Relaxed surfaces of HgI2 (P-3m1)

Miller indices refer to the conventional cell with roughly a = 4.3 Å, c = 6.8 Å. A slab's termination, or an adsorbate's site, needn't be the most stable one. Unless it was free, the lattice is the bulk crystal's, which may come from another functional.

A (0001) slab (2 Hg and 4 I atoms), relaxed in r2SCAN+rVV10 with the first 2 atoms held:
6
Lattice="4.2783 0 0 -2.1391 3.7051 0 0 0 24.6154" pbc="T T F"
I 0 2.47 10.628
I 2.139 1.235 13.988
I 2.139 1.235 7.14
Hg 0 0 8.884
Hg 0 0 15.731
I 0 2.47 17.475

A (01-12) slab (6 Hg and 12 I atoms), relaxed in r2SCAN+rVV10 with the first 6 atoms held:
18
Lattice="4.2783 0 0 0 10.0896 0 0 0 27.738" pbc="T T F"
I 2.139 7.533 12.169
Hg 0 5.442 12.612
I 2.139 3.352 13.054
I 0 0.164 14.684
Hg 2.139 8.164 15.126
I 0 6.073 15.569
I 2.139 1.879 7.251
I 2.139 7.934 7.646
Hg 0 9.821 8.02
I 0 4.825 9.642
Hg 2.139 2.758 10.065
I 0 0.634 10.741
I 2.139 2.882 16.997
Hg 0 0.759 17.673
I 2.139 8.78 18.096
Hg 2.139 3.785 19.718
I 0 5.672 20.092
I 0 1.638 20.487

A (01-13) slab (8 Hg and 16 I atoms), relaxed in r2SCAN+rVV10 with the first 10 atoms held:
24
Lattice="4.2783 0 0 -2.1391 13.0553 0 0 0 29.5574" pbc="T T F"
Hg 0 6.309 11.864
I 2.139 4.343 12.701
I 0 11.43 12.97
Hg 2.139 9.464 13.807
I 0 7.497 14.644
I 0 1.529 14.913
Hg 0 12.618 15.75
I 2.139 10.652 16.587
I 2.139 4.684 16.857
Hg 0 2.717 17.694
I 2.139 1.742 7.307
I 0 10.919 8.483
Hg 2.139 12.841 8.485
I 0 5.111 9.07
Hg 2.139 3.163 9.891
I 0 1.218 10.967
I 2.139 8.27 11.019
I 2.139 0.757 18.538
I 0 7.808 18.591
Hg 2.139 5.864 19.667
I 0 3.915 20.487
Hg 0 9.241 21.072
I 2.139 11.163 21.074
I 2.139 7.285 22.251

A (10-10) slab (4 Hg and 8 I atoms), relaxed in r2SCAN+rVV10 with the first 4 atoms held:
12
Lattice="4.2783 0 0 0 6.8476 0 0 0 27.8654" pbc="T T F"
Hg 0 0 12.08
I 2.139 1.744 13.315
I 0 5.104 14.55
Hg 2.139 0 15.785
I 0 5.44 6.842
Hg 2.139 6.468 8.466
I 0 1.591 9.556
I 2.139 4.971 10.945
I 0 1.876 16.92
I 2.139 5.256 18.309
Hg 0 0.38 19.399
I 2.139 1.408 21.023

A (10-13) slab (8 Hg and 16 I atoms), relaxed in r2SCAN+rVV10 with the first 12 atoms held:
24
Lattice="4.2783 0 0 2.1391 13.0553 0 0 0 32.1486" pbc="T T F"
I 4.278 4.166 12.97
Hg 4.278 7.183 13.159
I 4.278 10.201 13.348
I 2.139 1.011 14.913
Hg 2.139 4.029 15.103
I 2.139 7.046 15.292
I 2.139 10.912 16.857
Hg 4.278 0.874 17.046
I 4.278 3.892 17.235
I 4.278 7.757 18.8
Hg 4.278 10.775 18.989
I 2.139 0.737 19.179
I 4.278 1.392 7.594
I 4.278 10.494 9.021
Hg 2.139 0.342 9.202
I 2.139 7.365 11.01
Hg 2.139 10.371 11.223
I 4.278 0.279 11.447
I 2.139 4.624 20.702
Hg 2.139 7.587 20.926
I 2.139 10.594 21.139
Hg 4.278 4.561 22.946
I 4.278 7.464 23.128
I 2.139 3.511 24.554

A (10-12) slab (6 Hg and 12 I atoms), relaxed in r2SCAN+rVV10 with the first 10 atoms held:
18
Lattice="4.2783 0 0 0 10.0896 0 0 0 31.0908" pbc="T T F"
Hg 0 9.295 11.774
I 0 6.297 12.169
I 2.139 9.571 13.892
Hg 2.139 6.573 14.288
I 2.139 3.576 14.684
I 0 6.85 16.407
Hg 0 3.852 16.803
I 0 0.855 17.198
I 2.139 4.129 18.922
Hg 2.139 1.131 19.317
I 0 2.394 7.393
Hg 2.139 1.761 9.204
I 2.139 8.959 9.614
I 0 2.168 11.397
I 2.139 8.258 19.694
I 0 1.466 21.477
Hg 0 8.664 21.887
I 2.139 8.031 23.698

A (10-11) slab (5 Hg and 10 I atoms), relaxed in r2SCAN+rVV10 with the first 7 atoms held:
15
Lattice="4.2783 0 0 2.1391 7.7857 0 0 0 31.1469" pbc="T T F"
Hg 4.278 2.496 12.315
I 2.139 7.573 13.657
I 2.139 3.442 14.231
Hg 2.139 0.733 15.573
I 4.278 5.809 16.916
I 4.278 1.679 17.49
Hg 2.139 6.755 18.832
I 4.284 4.033 7.081
Hg 2.145 3.944 8.989
I 2.136 1.404 10.358
I 4.283 5.102 10.958
I 2.135 4.15 20.189
I 2.142 0.061 20.789
Hg 4.272 5.307 22.158
I 2.133 5.218 24.065

A (20-21) slab (9 Hg and 18 I atoms), relaxed in r2SCAN+rVV10 with the first 15 atoms held:
27
Lattice="4.2783 0 0 2.1391 14.1875 0 0 0 31.8813" pbc="T T F"
I 4.278 13.613 12.223
Hg 4.278 4.675 12.364
I 2.139 9.924 12.505
I 2.139 6.036 14.012
Hg 4.278 11.285 14.152
I 4.278 2.346 14.293
I 2.139 12.646 15.8
Hg 2.139 3.707 15.941
I 4.278 8.956 16.081
I 4.278 5.068 17.588
Hg 2.139 10.317 17.729
I 2.139 1.379 17.87
I 4.278 11.678 19.377
Hg 4.278 2.74 19.517
I 2.139 7.989 19.658
I 4.278 4.99 6.939
I 4.278 11.591 8.735
Hg 2.139 5.424 8.807
I 4.278 6.96 10.448
Hg 2.139 12.127 10.584
I 2.139 3.219 10.704
I 2.139 4.195 21.177
Hg 4.278 9.475 21.297
I 4.278 0.454 21.433
Hg 2.139 1.991 23.074
I 2.139 10.011 23.146
I 4.278 2.424 24.942
